Relaxed surfaces of CZr2S2Ga (P-3m1)

Miller indices refer to the conventional cell with roughly a = 3.5 Å, c = 9.8 Å. A slab's termination, or an adsorbate's site, needn't be the most stable one. Unless it was free, the lattice is the bulk crystal's, which may come from another functional.

A (0001) slab (2 C, 2 Ga, 4 S and 4 Zr atoms), relaxed in RPBE:
12
Lattice="3.5106 0 0 0 6.0805 0 0 0 25.1139" pbc="T T F"
Ga 0 0.094 7.918
S 0 2.042 9.617
S 1.755 5.056 9.578
Zr 1.755 1.022 11.267
Zr 0 4.049 11.297
C 1.755 3.052 12.557
C 0 6.069 12.557
Zr 0 2.018 13.847
Zr 1.755 5.072 13.816
S 1.755 0.998 15.497
S 0 4.065 15.536
Ga 1.755 2.946 17.196

A (0001) slab with O added as an adsorbate (4 C, 4 Ga, 1 O, 8 S and 8 Zr atoms), relaxed in RPBE with the first 14 atoms held:
25
Lattice="3.5106 6.0805 0 -3.5106 6.0805 0 0 0 25.1139" pbc="T T F"
Ga 0 0.094 6.668
Ga 0 6.174 6.668
S -1.755 5.056 8.328
S 1.755 5.056 8.328
S 0 2.042 8.367
S 0 8.123 8.367
Zr 0 4.049 10.047
Zr -1.755 7.103 10.017
Zr 1.755 7.103 10.017
Zr 0 10.13 10.047
C -1.755 3.052 11.307
C 1.755 3.052 11.307
C 0 6.069 11.307
C 0 12.149 11.307
Zr 0 2.04 12.628
Zr -1.757 5.052 12.64
Zr 1.757 5.052 12.64
Zr 0 8.119 12.621
S 0 4.045 14.224
S -1.752 7.1 14.222
S 1.752 7.1 14.222
S 0 10.111 14.237
Ga -1.763 8.106 16.669
Ga 1.763 8.106 16.669
O 0 2.063 17.257

A (0001) slab (4 C, 4 Ga, 8 S and 8 Zr atoms), relaxed in RPBE with the first 14 atoms held:
24
Lattice="3.5106 6.0805 0 -3.5106 6.0805 0 0 0 25.1139" pbc="T T F"
Ga 0 0.094 6.668
Ga 0 6.174 6.668
S -1.755 5.056 8.328
S 1.755 5.056 8.328
S 0 2.042 8.367
S 0 8.123 8.367
Zr 0 4.049 10.047
Zr -1.755 7.103 10.017
Zr 1.755 7.103 10.017
Zr 0 10.13 10.047
C -1.755 3.052 11.307
C 1.755 3.052 11.307
C 0 6.069 11.307
C 0 12.149 11.307
Zr 0 2.018 12.596
Zr -1.755 5.072 12.567
Zr 1.755 5.072 12.567
Zr 0 8.098 12.596
S -1.755 7.075 14.246
S 1.755 7.075 14.246
S 0 4.057 14.289
S 0 10.137 14.289
Ga -1.756 9.025 15.953
Ga 1.756 9.025 15.953
